Relaxed surfaces of TlSc2PS2 (P-3m1)

Miller indices refer to the conventional cell with roughly a = 3.8 Å, c = 10.6 Å. A slab's termination, or an adsorbate's site, needn't be the most stable one. Unless it was free, the lattice is the bulk crystal's, which may come from another functional.

A (0001) slab (1 P, 2 S, 2 Sc and 1 Tl atoms), relaxed in r2SCAN with the first 3 atoms held:
6
Lattice="3.7815 0 0 -1.8908 3.2749 0 0 0 23.1256" pbc="T T F"
P 0 0 10.402
Sc 0 2.183 11.958
S 1.891 1.092 13.354
S 0 2.183 7.49
Sc 1.891 1.092 8.684
Tl 0 0 15.374
